Relaxed structures: amorphous SiO2/HfO2 with an oxide layer of 75% In and 25% Sc

Each slab has the added oxide between SiO2 below and HfO2 above. Learned potentials melted, quenched and relaxed it. DFT then relaxed only its middle, for up to 12 steps.

A slab (Hf24In6O108Sc2Si24), relaxed in r2SCAN:
164
Lattice="10.5 0 0 0 10.5 0 0 0 29" pbc="T T F"
O 0.461 9.756 5.149
O 0.655 1.933 5.254
O 9.621 7.134 5.344
O 3.019 0.403 5.582
O 9.746 4.379 5.648
Si 1.363 0.512 5.758
Si 9.87 8.713 5.842
O 8.379 9.39 5.832
Si 10.28 2.947 6.239
Si 9.252 5.818 6.292
O 5.738 10.232 6.261
Si 4.124 10.233 6.639
O 7.651 5.815 6.697
O 3.642 8.702 6.7
O 8.962 2.128 6.777
O 4.944 6.432 6.775
Si 7.14 9.61 6.889
O 2.16 6.698 7.238
O 0.056 8.493 7.295
O 1.25 0.537 7.375
Si 3.674 7.267 7.41
Si 6.43 6.566 7.49
O 0.745 3.134 7.554
O 10.139 5.967 7.648
O 6.796 8.162 7.553
Si 0.728 7.141 7.891
O 7.773 0.113 8.003
O 4.055 0.388 8.133
Si 8.644 1.46 8.229
Si 0.999 1.764 8.411
O 10.068 1.205 8.989
O 6.143 5.999 9.011
O 3.961 7.389 9.006
O 8.015 2.586 9.279
O 2.205 1.92 9.423
Si 3.446 0.84 9.54
O 0.864 7.458 9.454
Si 4.981 6.529 10.029
O 2.783 9.943 10.092
O 4.51 1.683 10.375
Si 8.516 3.092 10.749
O 4.399 5.263 10.843
O 10.159 3.012 10.93
O 1.209 5.284 10.861
Si 0.825 6.857 10.924
O 5.613 7.697 11.007
O 8.257 4.68 11.109
In 4.033 3.327 11.479
O 9.833 6.878 11.587
Si 2.56 9.332 11.559
Si 0.769 3.94 11.678
O 1.917 7.803 11.746
O 6.443 10.276 11.73
O 7.663 2.218 11.84
Si 5.619 8.896 12.094
O 2.096 3.237 12.162
Si 8.917 5.678 12.228
O 4.049 9.42 12.229
O 1.531 10.312 12.296
Si 6.641 1.171 12.574
O 5.16 1.86 12.922
O 10.222 4.647 12.876
O 7.95 6.134 13.372
O 6.126 8.467 13.549
Si 0.977 0.27 13.745
O 10.234 1.253 13.745
O 7.249 0.876 14.057
O 2.286 1.28 14.205
In 4.258 0.436 14.262
O 3.314 5.901 14.536
In 1.953 7.45 14.586
O 0.668 9.392 14.557
Si 10.356 4.68 14.653
O 3.352 9.104 14.663
Sc 8.806 1.988 14.843
Sc 7.015 7.253 14.788
O 1.014 3.586 14.901
O 0.226 6.211 14.901
O 8.996 3.977 15.104
Si 2.121 2.516 15.356
O 3.531 3.322 15.355
O 8.409 8.457 15.63
Si 3.636 4.939 15.802
In 7.07 10.003 16.028
O 5.16 0.326 16.157
O 5.737 7.827 16.328
O 8.708 0.863 16.436
O 5.106 5.225 16.426
In 10.321 8.939 16.431
O 1.748 1.598 16.587
In 3.878 8.799 16.603
O 1.767 7.914 16.66
O 2.555 5.145 17
Hf 5.594 6.322 18.05
O 0.089 10.264 18.082
O 7.283 5.055 18.195
Hf 1.639 6.405 18.239
O 10.285 7.671 18.224
O 3.512 10.153 18.18
O 6.971 10.239 18.174
O 6.982 2.255 18.315
O 10.454 5.163 18.272
O 3.721 7.358 18.319
O 3.589 2.251 18.41
O 7.215 7.55 18.408
Hf 8.779 1.092 18.541
O 10.492 2.29 18.458
Hf 5.271 1.03 18.564
Hf 1.773 1.11 18.551
Hf 8.803 6.251 18.821
O 5.122 4.842 19.477
O 1.971 4.863 19.71
Hf 7.031 3.688 19.752
Hf 0.095 3.759 19.808
Hf 3.565 8.83 19.836
Hf 7.012 8.945 19.839
Hf 0.064 9 19.829
Hf 3.559 3.646 19.864
O 1.791 10.111 20.02
O 5.253 10.146 20.024
O 8.809 10.12 19.953
O 1.745 7.57 20.115
O 8.712 2.351 20.241
O 8.807 4.835 20.226
O 1.784 2.357 20.279
O 5.34 2.353 20.286
O 5.342 7.628 20.279
O 8.847 7.607 20.358
O 0.051 3.496 21.942
O 3.548 3.497 21.939
O 7.05 3.498 21.94
O 0.053 8.749 21.936
O 3.551 8.748 21.937
O 7.053 8.749 21.936
O 0.05 0.969 22.136
O 3.55 0.97 22.132
O 7.052 0.972 22.134
O 0.047 6.221 22.136
O 3.551 6.221 22.135
O 7.048 6.22 22.134
Hf 1.8 2.084 22.424
Hf 5.301 2.085 22.422
Hf 8.802 2.086 22.425
Hf 1.799 7.334 22.42
Hf 5.3 7.336 22.421
Hf 8.798 7.335 22.422
Hf 0.049 4.748 23.526
Hf 3.55 4.748 23.524
Hf 7.048 4.748 23.524
Hf 0.05 9.996 23.523
Hf 3.55 9.999 23.522
Hf 7.051 9.999 23.522
O 1.801 0.644 23.95
O 5.299 0.644 23.946
O 1.8 3.453 23.897
O 5.299 3.452 23.894
O 8.801 3.454 23.897
O 1.8 5.894 23.947
O 5.299 5.894 23.949
O 1.799 8.703 23.891
O 5.302 8.704 23.892
O 8.8 8.703 23.893
O 8.799 0.645 23.951
O 8.796 5.894 23.95

A slab (Hf24In6O108Sc2Si24), relaxed in r2SCAN:
164
Lattice="10.5 0 0 0 10.5 0 0 0 29" pbc="T T F"
O 3.448 8.718 5.401
O 6.03 9.548 5.531
O 0.634 7.739 5.556
O 8.596 8.468 5.89
O 4.009 0.845 5.998
Si 2.166 7.961 6.127
Si 4.506 9.771 6.113
O 7.993 0.663 6.163
O 9.42 3.087 6.281
Si 7.485 9.611 6.304
O 9.349 5.873 6.373
O 2.666 6.396 6.353
Si 9.773 7.464 6.446
O 10.472 0.589 6.547
O 3.148 3.468 6.465
Si 9.185 1.55 6.841
Si 3.411 1.947 7.06
Si 9.834 4.478 7.086
Si 2.521 4.906 7.061
O 0.948 4.583 7.235
O 1.863 9.152 7.242
Si 1.078 0.036 7.603
O 2.069 1.305 7.718
O 4.611 9.432 7.71
O 7.209 9.273 7.867
O 10.144 7.732 8.022
O 8.902 1.745 8.441
O 4.399 2.02 8.358
O 3.348 5.159 8.419
O 9.188 4.302 8.575
Si 5.838 8.989 8.665
O 6.773 3.112 8.899
O 0.243 10.16 8.943
O 5.655 7.423 9.053
Si 8.357 3.062 9.216
Si 10.479 8.568 9.345
Si 5.352 2.63 9.514
Si 3.533 5.01 10.029
O 1.358 8.062 10.045
O 5.748 9.879 10.001
O 4.628 3.863 10.204
O 9.285 8.07 10.345
Si 5.763 6.926 10.613
O 7.249 6.28 10.74
O 5.617 1.724 10.82
O 8.643 3.083 10.806
O 4.345 6.201 10.793
O 2.202 4.715 10.854
O 3.418 9.293 11.096
Si 8.719 6.818 11.217
O 9.643 5.483 11.365
Si 1.992 8.627 11.41
Si 4.993 9.509 11.386
O 5.687 8.098 11.766
Si 9.39 3.966 11.936
O 0.983 9.746 12.034
O 3.298 1.914 12.186
Si 4.881 1.68 12.274
O 0.179 3.179 12.519
In 2.258 3.601 12.536
O 2.052 7.41 12.487
O 5.195 0.045 12.628
O 8.599 7.493 12.688
O 8.462 4.092 13.286
O 9.581 0.699 13.354
O 5.559 2.636 13.359
Si 0.379 10.242 13.428
O 6.401 6.238 13.575
Si 7.679 7.107 13.941
Si 2.808 7.318 13.905
O 3.418 5.816 14.047
O 3.54 8.79 14.105
O 1.469 0.585 14.38
Sc 0.095 2.286 14.537
O 1.677 3.583 14.591
O 0.05 9.101 14.562
O 7.247 8.51 14.656
Si 8.398 4.568 14.828
O 8.574 6.197 15.004
In 8.53 10.128 14.976
In 5.339 5.494 15.111
O 6.59 0.41 15.238
Hf 5.303 9.312 15.165
In 5.808 2.322 15.322
O 1.868 7.392 15.283
O 7.012 4.087 15.497
O 9.643 3.864 15.618
In 2.125 5.18 15.731
Hf 1.97 9.486 15.68
O 3.895 0.162 15.845
O 4.328 3.87 15.906
O 4.917 7.43 15.876
O 9.478 1.138 15.981
O 0.735 9.645 17.331
O 0.656 5.62 17.36
O 8.623 9.205 17.411
O 5.697 9.276 17.434
O 5.749 2.059 17.508
O 3.184 5.677 17.503
O 3.105 9.015 17.491
O 0.61 2.222 17.61
Hf 9.893 3.941 17.692
O 5.643 5.655 17.659
O 3.291 2.186 17.758
Hf 4.3 0.415 17.871
Hf 9.672 0.567 17.888
Sc 9.521 7.333 17.885
Hf 4.448 7.389 17.885
Hf 4.429 3.927 17.954
O 8.63 5.449 17.971
O 8.556 2.572 18.256
Hf 7.089 9.175 19
Hf 1.794 5.722 19.126
Hf 1.763 9.152 19.114
Hf 6.912 2.023 19.175
Hf 1.849 2.185 19.166
In 7.022 5.782 19.181
O 8.148 0.366 19.292
O 8.194 7.556 19.326
O 2.91 0.329 19.352
O 2.952 4.019 19.404
O 2.926 7.405 19.377
O 0.389 7.473 19.425
O 5.62 7.596 19.546
O 0.403 0.443 19.593
O 5.612 0.401 19.556
O 5.848 3.824 19.553
O 0.375 4.014 19.557
O 1.551 5.692 21.245
O 6.8 5.696 21.248
O 1.551 9.195 21.25
O 1.549 2.204 21.25
O 6.798 2.194 21.252
O 6.801 9.19 21.251
O 4.273 2.193 21.444
O 9.521 2.198 21.442
O 4.275 5.693 21.441
O 9.524 5.696 21.438
O 4.275 9.192 21.442
O 9.526 9.198 21.444
Hf 0.139 0.449 21.734
Hf 5.39 0.443 21.735
Hf 0.142 3.947 21.732
Hf 5.39 3.944 21.734
Hf 0.142 7.444 21.729
Hf 5.393 7.442 21.735
Hf 2.805 2.195 22.833
Hf 8.055 2.195 22.834
Hf 2.806 5.692 22.83
Hf 8.058 5.693 22.832
Hf 2.806 9.192 22.832
Hf 8.056 9.193 22.833
O 6.762 0.444 23.204
O 1.512 0.45 23.204
O 6.765 3.947 23.204
O 1.513 3.95 23.207
O 1.514 7.444 23.201
O 6.765 7.445 23.208
O 3.952 0.441 23.257
O 9.203 0.446 23.26
O 3.955 3.943 23.258
O 9.206 3.945 23.257
O 3.955 7.442 23.258
O 9.206 7.443 23.254

A slab (Hf24In6O108Sc2Si24), relaxed in r2SCAN:
164
Lattice="10.5 0 0 0 10.5 0 0 0 29" pbc="T T F"
O 0.962 0.732 5.334
O 6.463 9.793 5.28
O 8.982 10.395 5.341
O 8.366 7.775 5.518
O 3.79 0.089 5.562
O 9.45 2.54 5.582
O 7.145 3.904 5.661
Si 9.97 1.032 5.942
O 9.337 5.275 5.891
Si 7.912 9.303 5.859
O 4.889 5.607 5.965
O 4.597 8.189 6.009
Si 5.062 9.721 6.119
Si 2.286 0.317 6.198
O 4.737 3.018 6.205
Si 8.681 3.822 6.229
Si 5.747 4.28 6.396
Si 9.066 6.73 6.573
Si 4.341 6.861 6.87
O 0.046 7.358 6.903
O 1.889 9.407 6.91
O 2.49 1.681 7.072
O 2.732 6.909 7.215
Si 3.699 2.698 7.394
Si 1.471 7.931 7.467
O 7.829 9.237 7.493
O 9.979 0.842 7.558
O 5.452 10.163 7.658
O 8.748 3.639 7.849
O 8.011 6.479 7.833
O 3.157 4.156 7.935
O 6.177 4.528 7.947
O 5.326 6.929 8.179
Si 6.807 9.943 8.548
O 4.516 2.015 8.613
O 0.675 4.201 8.573
Si 6.609 5.971 8.554
O 7.745 0.688 9.061
Si 9.385 0.779 9.054
Si 9.732 3.658 9.139
O 1.206 8.066 9.059
Si 2.157 4.163 9.209
O 9.848 2.162 9.73
O 10.081 10.055 9.84
O 2.353 2.694 9.932
O 6.374 9.138 9.86
Si 3.912 2.235 10.117
O 6.826 5.923 10.112
O 2.735 5.27 10.254
Si 0.684 8.952 10.3
O 9.22 4.526 10.42
O 4.649 3.499 10.82
O 2.039 9.678 10.861
O 3.991 0.951 11.1
Si 3.767 4.756 11.444
O 10.482 8.031 11.425
Si 6.163 9.124 11.464
Si 6.475 6.181 11.655
Si 3.324 10.091 11.712
O 4.557 9.037 11.765
Si 8.766 4.142 11.941
O 4.897 5.871 11.87
O 6.913 7.736 11.933
O 8.317 2.639 12.112
O 6.905 10.299 12.239
O 7.442 5.097 12.431
O 2.854 4.297 12.656
O 9.982 4.563 12.965
In 9.395 8.481 13
In 6.907 1.612 13.107
O 2.831 10.292 13.263
O 0.099 10.391 13.519
O 5.52 3.058 13.624
Si 1.55 0.352 14.091
O 6.315 6.677 14.216
O 1.742 1.955 14.336
In 3.474 3.274 14.262
O 9.351 6.754 14.279
Si 9.753 5.192 14.442
Hf 6.27 4.683 14.649
O 8.447 9.126 14.664
O 7.868 1.377 14.95
O 8.369 4.415 14.983
O 4.278 5.115 15.064
Sc 9.445 0.213 15.278
O 0.372 5.091 15.611
In 4.749 7.052 15.6
In 7.792 7.439 15.688
O 1.404 10.363 15.683
O 10.119 2.046 16.072
O 3.548 2.255 16.137
O 6.277 3.267 16.231
O 5.998 8.614 16.285
Hf 8.271 2.815 16.351
Hf 1.554 2.054 16.567
O 6.482 5.859 16.561
O 9.532 10.223 17.348
Sc 5.038 2.336 17.47
O 9.155 7.093 17.461
O 1.423 7.295 17.49
In 0.838 9.273 17.505
O 9.175 4.218 17.612
Hf 0.279 5.552 17.602
O 4.168 7.274 17.732
O 1.446 3.668 17.831
O 4.138 4.123 17.877
O 4.68 0.275 17.986
O 1.734 0.853 18.132
O 7.744 1.906 18.139
Hf 5.59 8.945 18.202
Hf 5.57 5.513 18.298
O 6.532 7.152 19.025
O 7.293 9.532 18.962
Hf 8.764 0.355 19.105
O 6.573 4.089 19.143
Hf 2.836 4.017 19.349
Hf 2.749 7.307 19.266
Hf 8.456 7.511 19.32
O 1.884 9.119 19.317
Hf 3.182 0.254 19.378
Hf 8.452 3.715 19.388
O 1.571 5.651 19.365
O 3.845 2.184 19.738
O 9.32 5.643 19.78
O 9.592 2.09 19.904
O 4.116 5.66 19.882
O 4.3 8.993 19.854
O 9.645 9.086 19.85
O 3.024 0.367 21.506
O 8.277 0.373 21.492
O 3.025 3.856 21.513
O 8.277 3.869 21.492
O 3.027 7.355 21.506
O 8.28 7.366 21.49
O 0.302 0.369 21.702
O 5.548 0.369 21.69
O 0.303 3.867 21.705
O 5.55 3.867 21.696
O 0.305 7.369 21.697
O 5.551 7.365 21.686
Hf 4.43 2.117 21.992
Hf 9.687 2.119 21.984
Hf 4.433 5.615 21.991
Hf 9.688 5.619 21.98
Hf 4.434 9.115 21.983
Hf 9.689 9.118 21.981
Hf 1.77 0.365 23.093
Hf 7.018 0.369 23.075
Hf 1.768 3.864 23.097
Hf 7.022 3.869 23.077
Hf 1.77 7.364 23.091
Hf 7.021 7.368 23.072
O 8.309 2.122 23.449
O 8.309 5.622 23.444
O 8.309 9.119 23.442
O 0.618 2.116 23.521
O 3.061 2.109 23.47
O 5.869 2.118 23.512
O 0.617 5.619 23.517
O 3.06 5.613 23.465
O 5.87 5.622 23.512
O 0.619 9.116 23.519
O 3.061 9.11 23.454
O 5.87 9.118 23.505

A slab (Hf24In6O108Sc2Si24), relaxed in r2SCAN:
164
Lattice="10.5 0 0 0 10.5 0 0 0 29" pbc="T T F"
O 3.967 4.629 5.211
O 3.258 1.998 5.446
O 1.226 3.705 5.502
O 4.621 7.228 5.544
Si 2.859 3.557 5.806
O 6.643 5.344 5.874
Si 5.016 5.669 5.958
O 6.356 9.007 6.208
O 9.648 1.973 6.274
O 9.304 4.615 6.254
O 8.404 7.239 6.312
O 3.869 9.921 6.263
O 8.76 9.915 6.435
Si 10.417 3.417 6.485
Si 4.815 8.59 6.478
Si 8.084 5.656 6.639
Si 3.644 0.997 6.693
Si 7.81 8.662 6.84
Si 8.967 0.831 7.223
O 5.014 1.647 7.282
O 2.965 3.715 7.417
O 4.716 5.544 7.536
O 2.458 1.23 7.835
O 7.546 1.38 7.781
O 0.539 3.223 8.004
O 4.599 8.04 8.007
O 2.336 6.853 8.191
O 8.011 5.58 8.267
Si 6.07 1.26 8.429
Si 2.073 2.758 8.37
Si 3.93 6.607 8.434
O 9.85 0.458 8.518
O 7.625 8.585 8.473
O 5.637 10.237 8.797
O 10.43 6.488 8.991
O 0.984 8.976 9.083
Si 1.249 7.368 9.28
Si 8.956 6.023 9.561
Si 6.622 9.245 9.585
Si 0.176 10.196 9.674
O 5.874 2.137 9.763
O 2.133 3.226 9.871
O 4.118 6.044 9.925
O 8.23 7.168 10.521
O 5.79 8.224 10.536
O 7.406 10.333 10.522
O 1.039 0.632 10.717
O 9.252 4.892 10.689
O 9.735 9.417 10.714
O 1.857 6.973 10.766
Si 3.176 6.121 11.235
Si 5.384 2.312 11.306
O 3.769 2.113 11.439
Si 2.556 3.14 11.398
Si 8.62 10.213 11.562
O 5.772 3.791 11.746
O 2.961 4.642 11.879
O 9.347 1.083 12.072
Si 8.152 7.51 12.108
Si 5.375 7.895 12.071
Si 0.511 1.118 12.207
Si 9.521 5.037 12.313
O 4.082 6.942 12.308
O 5.895 1.181 12.357
O 1.361 2.52 12.351
O 0.567 4.893 12.637
O 8.245 9.051 12.618
O 6.674 7.089 12.73
O 9.269 6.63 12.839
O 5.019 9.241 12.806
O 8.49 4.144 13.111
Si 5.327 0.179 13.548
O 0.743 0.388 13.642
In 6.564 4.01 13.569
O 3.869 0.527 14.178
O 2.056 7.634 14.328
In 1.274 4.118 14.353
O 6.563 10.438 14.531
In 2.387 9.728 14.639
O 5.82 2.65 14.928
O 5.631 5.472 14.854
In 0.223 7.13 15.072
O 9.081 2.553 15.256
O 10.143 5.159 15.251
Sc 3.776 6.87 15.356
Sc 7.081 6.985 15.361
O 2.87 4.946 15.485
O 8.907 7.98 15.453
O 1.514 2.526 15.625
O 5.481 8.034 15.585
Hf 10.423 1.184 15.655
In 6.963 1.185 16.046
In 4.646 3.905 15.983
O 0.769 9.767 16.07
O 3.238 8.711 16.432
O 8.784 0.164 16.637
Hf 9.086 4.107 16.689
O 7.745 5.703 16.795
O 7.389 2.865 17.224
O 4.273 6.545 17.341
O 0.441 7.473 17.313
Hf 9.17 8.826 17.289
O 5.484 0.229 17.439
O 10.436 2.245 17.482
O 3.798 2.799 17.516
Hf 5.149 8.661 17.542
O 7.244 8.174 17.608
Hf 1.812 3.309 17.685
O 0.286 4.708 17.658
Hf 1.889 9.083 17.919
O 2.079 0.624 17.995
Hf 4.061 1.013 18.714
O 10.463 9.705 18.685
Hf 7.378 6.351 18.812
O 3.769 9.483 18.83
O 8.55 4.665 18.93
O 2.352 4.971 18.864
O 5.881 4.793 19.02
Hf 0.487 6.215 18.974
Hf 0.198 1.114 19.124
Hf 7.25 3.118 19.133
Hf 4.149 5.785 19.146
O 9.146 7.294 19.343
O 5.542 7.409 19.437
O 1.817 2.405 19.537
O 1.977 7.54 19.452
O 5.518 2.147 19.582
O 8.962 2.07 19.607
O 0.288 0.944 21.18
O 3.793 0.945 21.184
O 7.29 0.947 21.183
O 0.291 6.194 21.18
O 3.792 6.195 21.183
O 7.286 6.195 21.185
O 0.292 3.47 21.375
O 3.794 3.472 21.375
O 7.287 3.473 21.377
O 0.29 8.722 21.375
O 3.793 8.721 21.376
O 7.289 8.723 21.374
Hf 2.043 2.356 21.663
Hf 5.54 2.355 21.667
Hf 9.039 2.356 21.664
Hf 2.041 7.607 21.661
Hf 5.541 7.605 21.665
Hf 9.04 7.607 21.664
Hf 0.292 4.942 22.763
Hf 3.792 4.941 22.766
Hf 7.29 4.941 22.768
Hf 0.292 10.194 22.764
Hf 3.793 10.191 22.767
Hf 7.291 10.192 22.767
O 2.037 0.987 23.137
O 5.544 0.986 23.143
O 9.043 0.986 23.139
O 2.038 6.236 23.133
O 5.541 6.234 23.141
O 9.042 6.233 23.134
O 2.044 3.794 23.19
O 5.539 3.791 23.198
O 9.04 3.792 23.19
O 2.043 9.046 23.188
O 5.542 9.043 23.194
O 9.04 9.044 23.19

A slab (Hf24In6O108Sc2Si24), relaxed in r2SCAN:
164
Lattice="10.5 0 0 0 10.5 0 0 0 29" pbc="T T F"
O 2.502 4.258 5.088
O 5.231 5.897 5.31
O 10.445 3.09 5.507
Si 3.899 4.96 5.738
O 7.493 2.953 5.932
O 7.966 6.501 5.967
Si 1.437 3.488 6.101
O 4.702 3.563 6.065
Si 9.06 3.06 6.447
Si 6.396 6.218 6.454
O 0.376 6.528 6.48
O 3.147 6.063 6.71
O 2.119 2.193 6.765
Si 6.14 3.351 6.814
Si 9.309 6.097 6.85
O 9.16 4.525 7.091
O 5.918 7.503 7.31
O 6.425 4.864 7.391
Si 1.668 5.991 7.401
O 9.197 1.808 7.48
O 1.319 4.409 7.461
O 5.834 2.175 7.884
O 5.696 10.062 8.049
O 3.481 0.656 8.13
Si 2.323 1.757 8.318
O 9.209 6.753 8.298
Si 5.029 0.92 8.549
Si 6.169 8.598 8.47
O 7.749 8.847 8.661
O 0.892 1.212 8.839
O 1.892 6.64 8.88
O 0.096 8.72 8.92
Si 9.854 1.72 8.963
Si 9.078 8.118 9.15
O 2.845 2.883 9.357
O 9.904 3.233 9.582
Si 1.381 7.993 9.57
O 8.874 0.875 9.94
O 2.694 8.916 9.862
O 5.714 8.117 9.97
O 5.202 0.974 10.153
O 9.001 8.163 10.815
Si 2.646 3.02 10.972
Si 10.292 3.706 11.096
O 1.38 3.978 11.244
O 1.286 7.521 11.183
O 0.363 10.089 11.343
Si 2.735 8.29 11.4
Si 8.745 1.339 11.492
O 2.26 1.482 11.497
O 9.397 4.942 11.547
Si 5.503 7.915 11.571
O 3.99 3.386 11.739
O 3.966 7.354 11.723
O 7.479 2.306 11.83
O 10.001 2.278 11.925
Si 9.594 9.229 11.907
In 5.075 1.691 11.997
Si 1.57 0.239 12.196
O 6.393 6.686 12.167
O 8.569 10.444 12.333
O 2.682 9.548 12.412
O 5.602 9.247 12.512
In 9.682 6.297 13.01
O 10 8.384 13.217
O 7.021 4.375 13.348
Si 7.34 2.824 13.419
Si 6.562 5.914 13.595
O 1.001 0.431 13.722
O 6.116 1.827 13.822
O 0.784 5.478 13.903
O 3.556 0.951 14.108
Sc 4.635 9.754 14.221
O 7.888 6.628 14.263
O 8.553 2.377 14.424
O 5.272 5.906 14.548
O 3.482 8.306 14.79
Si 2.133 1.005 14.857
In 0.502 9.01 15.101
In 7.71 0.702 15.375
O 1.547 2.386 15.364
Si 0.669 5.727 15.485
O 10.383 7.169 15.666
O 9.102 9.619 15.815
O 5.959 10.295 15.761
Hf 4.189 6.891 15.889
O 1.988 10.247 15.921
In 10.181 2.622 16.116
O 9.972 4.711 16.072
O 2.207 5.656 16.113
Sc 7.96 7.698 16.09
O 5.943 7.789 16.386
O 8.648 1.441 17.118
O 8.072 6.437 17.595
O 3.84 8.506 17.705
Hf 5.611 9.707 17.717
O 4.044 0.546 17.783
O 0.65 0.814 17.845
O 4.182 5.92 17.761
O 4.039 3.4 17.901
O 0.628 3.464 17.907
O 7.634 3.777 17.905
O 0.581 8.784 17.855
O 7.667 9.064 17.89
O 0.633 5.983 18.067
Hf 2.301 10.063 18.14
Hf 9.479 10.116 18.106
In 5.811 4.67 18.221
Hf 2.372 4.795 18.175
Hf 9.404 4.941 18.236
O 6.201 0.968 18.849
Hf 4.228 2.004 19.28
Hf 7.692 2.245 19.311
Hf 0.668 2.138 19.437
Hf 4.166 7.343 19.407
Hf 0.634 7.433 19.425
Hf 7.662 7.515 19.369
O 6 6.302 19.525
O 2.413 1 19.619
O 9.305 0.997 19.603
O 2.47 6.242 19.623
O 5.755 8.808 19.697
O 2.316 3.534 19.841
O 9.413 3.553 19.821
O 9.311 6.3 19.758
O 2.361 8.788 19.823
O 9.406 8.823 19.808
O 5.878 3.333 19.889
O 0.626 2.373 21.495
O 4.123 2.373 21.496
O 7.625 2.376 21.495
O 0.627 7.624 21.497
O 4.124 7.624 21.499
O 7.628 7.625 21.498
O 0.631 4.901 21.692
O 4.13 4.9 21.692
O 7.63 4.902 21.689
O 0.629 10.149 21.691
O 4.129 10.149 21.692
O 7.63 10.151 21.689
Hf 2.379 3.785 21.982
Hf 5.88 3.787 21.979
Hf 9.38 3.787 21.98
Hf 2.379 9.036 21.983
Hf 5.879 9.037 21.981
Hf 9.379 9.037 21.982
Hf 0.63 1.122 23.08
Hf 4.13 1.122 23.08
Hf 7.63 1.123 23.078
Hf 0.631 6.372 23.082
Hf 4.131 6.37 23.082
Hf 7.631 6.371 23.081
O 2.376 2.415 23.455
O 5.877 2.416 23.451
O 9.377 2.416 23.451
O 2.382 5.223 23.507
O 5.882 5.225 23.506
O 9.381 5.225 23.505
O 2.377 7.665 23.457
O 5.877 7.666 23.453
O 9.379 7.666 23.455
O 2.38 10.474 23.506
O 5.881 10.475 23.505
O 9.379 10.475 23.505

A slab (Hf24In6O108Sc2Si24), relaxed in r2SCAN:
164
Lattice="10.5 0 0 0 10.5 0 0 0 29" pbc="T T F"
O 4.016 4.548 5.356
O 9.2 5.596 5.427
O 5.059 8.904 5.436
O 1.372 5.433 5.475
O 3.246 7.139 5.535
O 6.581 5.103 5.561
O 7.426 7.683 5.601
O 5.934 2.507 5.719
O 7.062 10.428 5.673
O 8.515 2.015 5.822
O 2.529 9.743 5.814
Si 2.9 5.617 5.943
O 0.161 3.307 5.995
Si 5.436 4.038 6.027
Si 7.759 6.128 6.01
O 0.315 0.647 6.125
Si 0.003 4.905 6.148
Si 3.629 8.592 6.107
Si 6.535 8.962 6.102
Si 7.073 1.446 6.253
Si 9.963 1.967 6.525
Si 1.467 10.311 6.898
O 5.168 4.098 7.642
O 2.956 5.472 7.568
O 7.894 6.068 7.621
O 0.84 8.974 7.617
O 10.377 5.223 7.747
O 3.792 8.636 7.743
O 6.391 8.9 7.741
O 7.075 1.338 7.871
O 2.117 0.875 7.972
O 9.82 1.981 8.145
O 5.305 6.587 8.101
Si 4.356 5.309 8.366
O 4.625 1.343 8.451
Si 5.158 8.145 8.484
Si 9.157 5.873 8.6
Si 10.405 8.716 8.924
O 9.359 9.963 8.947
O 9.61 7.359 8.988
Si 6.072 1.554 9.127
Si 3.196 1.076 9.153
Si 9.756 0.968 9.393
O 6.017 2.943 9.972
O 8.824 5.046 9.951
O 4.417 5.068 9.951
O 5.09 8.473 10.031
O 3.037 10.254 10.095
O 0.652 0.813 10.213
O 2.969 2.292 10.247
O 6.249 0.433 10.276
O 0.853 8.709 10.251
O 8.694 1.549 10.436
Si 1.57 10.053 10.741
Si 5.388 4.144 10.874
Si 8.368 4.857 11.503
O 6.715 4.741 11.569
Si 5.222 8.259 11.639
Si 3.429 2.354 11.815
Si 5.968 0.58 11.864
O 6.444 7.29 11.867
Si 8.683 1.879 12.014
O 4.289 3.712 12.021
O 4.511 1.22 12.168
O 8.902 3.458 12.151
O 3.775 7.893 12.222
O 1.612 10.221 12.338
O 7.202 1.425 12.521
O 5.797 9.61 12.49
O 8.823 5.92 12.595
O 9.965 1.238 12.781
O 2.126 2.236 12.851
Si 1.021 0.99 13.179
Sc 7.121 6.527 13.486
In 3.454 6.729 13.843
O 5.276 5.721 13.936
O 1.87 5.515 14.196
O 1.062 0.469 14.687
O 7.943 0.181 14.897
In 2.407 3.746 14.943
O 7.349 7.869 14.981
O 4.285 3.011 15.246
In 6.194 9.672 15.224
O 0.493 3.04 15.259
In 9.732 4.618 15.259
O 7.778 5.23 15.256
In 5.787 4.456 15.411
O 3.926 8.064 15.39
In 9.683 9.863 15.399
O 4.394 0.221 15.483
O 0.786 8.528 15.605
Sc 2.574 9.688 15.556
O 9.75 6.119 16.771
Hf 7.728 7.052 16.817
Hf 4.399 1.693 16.888
O 5.752 5.991 16.934
O 2.397 0.894 16.983
O 6.268 0.764 17.117
O 9.543 0.844 17.122
O 6.133 3.281 17.154
O 9.387 3.434 17.232
O 2.399 3.469 17.16
O 2.493 6.264 17.161
O 6.093 8.558 17.201
O 9.19 8.59 17.197
Hf 0.808 7.446 17.394
O 2.571 8.803 17.409
Hf 0.733 2.173 17.458
Hf 4.239 7.426 17.454
Hf 7.813 2.032 17.649
O 7.75 5.862 18.549
O 4.307 0.662 18.722
Hf 5.895 4.702 18.734
Hf 2.528 4.796 18.701
Hf 9.495 4.828 18.744
Hf 6.096 9.911 18.772
Hf 9.449 9.912 18.777
Hf 2.528 10.201 18.826
O 0.756 0.7 18.938
O 0.696 5.908 18.898
O 4.259 5.958 18.943
O 7.818 0.692 19.094
O 0.713 3.367 19.137
O 0.657 8.627 19.115
O 4.263 3.45 19.153
O 7.72 3.376 19.214
O 4.344 8.647 19.188
O 7.741 8.691 19.282
O 2.497 4.544 20.85
O 5.999 4.545 20.849
O 9.497 4.544 20.848
O 2.496 9.797 20.861
O 5.999 9.795 20.859
O 9.495 9.796 20.864
O 2.497 2.016 21.049
O 5.995 2.017 21.049
O 9.496 2.017 21.05
O 2.497 7.27 21.054
O 5.996 7.269 21.053
O 9.497 7.269 21.054
Hf 0.747 3.131 21.331
Hf 4.246 3.13 21.333
Hf 7.745 3.131 21.331
Hf 0.747 8.384 21.346
Hf 4.247 8.382 21.344
Hf 7.747 8.383 21.345
Hf 2.496 0.547 22.444
Hf 5.996 0.545 22.443
Hf 9.495 0.549 22.445
Hf 2.496 5.792 22.436
Hf 5.996 5.792 22.436
Hf 9.496 5.791 22.436
O 0.746 4.496 22.806
O 4.248 4.496 22.806
O 7.749 4.497 22.806
O 4.251 9.748 22.818
O 7.744 9.75 22.82
O 0.748 9.75 22.821
O 0.747 1.692 22.86
O 4.245 1.69 22.864
O 7.744 1.692 22.862
O 0.747 6.936 22.865
O 4.245 6.936 22.866
O 7.744 6.937 22.864
